Relaxed surfaces of Ru2TaSi (Fm-3m)

Miller indices refer to the conventional cell with roughly a = 6.1 Å. A slab's termination, or an adsorbate's site, needn't be the most stable one. Unless it was free, the lattice is the bulk crystal's, which may come from another functional.

A (211) slab (20 Ru, 10 Si and 10 Ta atoms, net moment 2 μB), relaxed in r2SCAN with the first 16 atoms held:
40
Lattice="4.3767 0 0 0 10.5751 0 0 0 25.9512" pbc="T T F"
Ru 0 2.35 11.134
Si 0 4.994 11.134
Ru 0 7.638 11.134
Ta 0 10.282 11.134
Ru 2.188 0.539 12.362
Ta 2.188 3.183 12.362
Ru 2.188 5.827 12.362
Si 2.188 8.47 12.362
Si 0 1.371 13.59
Ru 0 4.015 13.59
Ta 0 6.659 13.59
Ru 0 9.303 13.59
Ru 2.188 2.204 14.817
Si 2.188 4.848 14.817
Ru 2.188 7.491 14.817
Ta 2.188 10.135 14.817
Ta 2.188 10.155 7.507
Ru 2.188 2.292 7.649
Si 2.188 4.836 7.632
Ru 2.188 7.583 7.647
Si 0 8.421 8.366
Ta 0 3.172 8.48
Ru 0 0.377 8.68
Ru 0 5.689 8.795
Si 2.188 1.449 9.836
Ta 2.188 6.731 9.848
Ru 2.188 4.058 10.01
Ru 2.188 9.386 9.959
Ru 0 5.784 15.941
Ru 0 0.455 15.993
Ta 0 3.111 16.103
Si 0 8.393 16.115
Ru 2.188 4.152 17.156
Ru 2.188 9.465 17.271
Ta 2.188 6.67 17.471
Si 2.188 1.421 17.585
Ru 0 2.258 18.304
Si 0 5.006 18.319
Ru 0 7.549 18.302
Ta 0 10.262 18.444
